Relaxed structures: P63/mmc WS2(0001) on F-43m GaN(111)A

4 cells of WS2(0001) on 4 of GaN(111)A, with [1-210] along [10-1]; the film is strained by +0.4% and +0.4% in the plane and +0.3% along its normal. The learned potential PET-MAD placed the film on the substrate, for up to three pairs of terminations. DFT then relaxed up to 6 Å on each side of the interface, with the rest of the substrate held and the rest of the film rigid, and the same atoms of each slab alone.

The strained slab of P63/mmc WS2(0001) alone (32 S and 16 W atoms), relaxed in r2SCAN+rVV10:
48
Lattice="6.359 0 0 -3.1795 5.5071 0 0 0 35.84" pbc="T T F"
S 1.588 0.926 7.045
S 4.768 0.926 7.045
S -0.002 3.68 7.045
S 3.178 3.68 7.044
W -0.001 1.844 8.603
W 3.178 1.844 8.603
W -1.591 4.598 8.603
W 1.588 4.598 8.603
S 1.589 0.926 10.16
S 4.768 0.926 10.16
S -0.001 3.68 10.16
S 3.178 3.68 10.16
S 0 0.008 13.222
S 3.18 0.008 13.222
S -1.59 2.761 13.222
S 1.59 2.761 13.222
W 0 1.843 14.781
W 3.18 1.843 14.781
W -1.589 4.597 14.781
W 1.59 4.597 14.781
S 0 0.008 16.34
S 3.18 0.008 16.34
S -1.59 2.761 16.34
S 1.59 2.761 16.34
S 0.001 1.844 19.449
S 3.18 1.844 19.449
S -1.589 4.597 19.449
S 1.59 4.597 19.449
W 0.001 0.008 21.008
W 3.18 0.008 21.008
W -1.589 2.761 21.008
W 1.59 2.761 21.008
S 0.001 1.843 22.567
S 3.18 1.843 22.567
S -1.589 4.597 22.567
S 1.59 4.597 22.567
S 0.001 0.008 25.618
S 3.18 0.008 25.618
S -1.589 2.761 25.618
S 1.59 2.761 25.618
W 0.001 1.842 27.177
W 3.181 1.842 27.177
W -1.588 4.596 27.177
W 1.591 4.596 27.177
S 0.002 0.008 28.735
S 3.182 0.008 28.735
S -1.588 2.762 28.735
S 1.592 2.762 28.735

The interface (36 Ga, 36 N, 32 S and 16 W atoms), relaxed in r2SCAN+rVV10:
120
Lattice="6.359 0 0 -3.1795 5.5071 0 0 0 60.48" pbc="T T F"
Ga -1.561 2.764 6.567
N -1.587 2.752 8.495
N 0.002 0 8.618
N 3.179 0 8.618
N 1.591 2.751 8.619
Ga 1.591 0.917 9.024
Ga 4.771 0.885 9.083
Ga 0.03 3.687 9.086
Ga 3.155 3.686 9.083
N 1.592 0.918 11.09
N 4.771 0.925 11.09
N -0.004 3.667 11.092
N 3.188 3.667 11.09
Ga 0.008 1.832 11.69
Ga 3.177 1.832 11.69
Ga -1.588 4.595 11.69
Ga 1.592 4.589 11.69
N 0 1.836 13.658
N 3.179 1.836 13.658
N -1.59 4.589 13.658
N 1.59 4.589 13.658
Ga 0 0 14.307
Ga 3.179 0 14.307
Ga -1.59 2.754 14.307
Ga 1.59 2.754 14.307
N 0 0 16.254
N 3.179 0 16.254
N -1.59 2.754 16.254
N 1.59 2.754 16.254
Ga 1.59 0.918 16.903
Ga 4.769 0.918 16.903
Ga 0 3.671 16.903
Ga 3.179 3.671 16.903
N 1.59 0.918 18.85
N 4.769 0.918 18.85
N 0 3.671 18.85
N 3.179 3.671 18.85
Ga 0 1.836 19.499
Ga 3.179 1.836 19.499
Ga -1.59 4.589 19.499
Ga 1.59 4.589 19.499
N 0 1.836 21.446
N 3.179 1.836 21.446
N -1.59 4.589 21.446
N 1.59 4.589 21.446
Ga 0 0 22.095
Ga 3.179 0 22.095
Ga -1.59 2.754 22.095
Ga 1.59 2.754 22.095
N 0 0 24.043
N 3.179 0 24.043
N -1.59 2.754 24.043
N 1.59 2.754 24.043
Ga 1.59 0.918 24.692
Ga 4.769 0.918 24.692
Ga 0 3.671 24.692
Ga 3.179 3.671 24.692
N 1.587 0.917 26.641
N 4.77 0.917 26.641
N -0.001 3.671 26.627
N 3.179 3.673 26.641
Ga 3.179 1.835 27.221
Ga -0.001 1.819 27.313
Ga -1.606 4.598 27.315
Ga 1.603 4.597 27.313
N -0.002 1.829 29.252
N 3.178 1.835 29.252
N -1.602 4.595 29.253
N 1.594 4.593 29.252
Ga -1.552 2.779 29.606
Ga 1.55 2.775 29.608
Ga -0.004 5.46 29.606
S 3.176 5.505 32.198
S 3.175 0.006 32.258
S 1.591 2.749 32.257
S 4.759 2.748 32.258
W 1.56 0.904 33.795
W 4.791 0.901 33.795
W -0.005 3.67 33.794
W 3.174 3.699 33.795
S 3.175 0.001 35.347
S 1.586 2.752 35.347
S 4.763 2.751 35.347
S 3.177 5.505 35.373
S 1.584 0.914 38.459
S 4.763 0.914 38.459
S -0.006 3.668 38.459
S 3.173 3.668 38.459
W 1.584 2.75 40.018
W 4.763 2.75 40.018
W -0.006 5.504 40.018
W 3.173 5.504 40.018
S 1.584 0.914 41.577
S 4.763 0.914 41.577
S -0.006 3.668 41.577
S 3.173 3.668 41.577
S 1.584 2.75 44.686
S 4.763 2.75 44.686
S -0.006 5.504 44.686
S 3.174 5.504 44.686
W 1.584 0.915 46.245
W 4.764 0.915 46.245
W -0.006 3.668 46.245
W 3.174 3.668 46.245
S 1.584 2.75 47.804
S 4.763 2.75 47.804
S -0.006 5.504 47.804
S 3.174 5.504 47.804
S 1.584 0.914 50.855
S 4.764 0.914 50.855
S -0.006 3.668 50.855
S 3.174 3.668 50.855
W 1.585 2.749 52.414
W 4.764 2.749 52.414
W -0.005 5.503 52.414
W 3.175 5.503 52.414
S 1.585 0.915 53.972
S 4.765 0.915 53.972
S -0.004 3.669 53.972
S 3.175 3.669 53.972
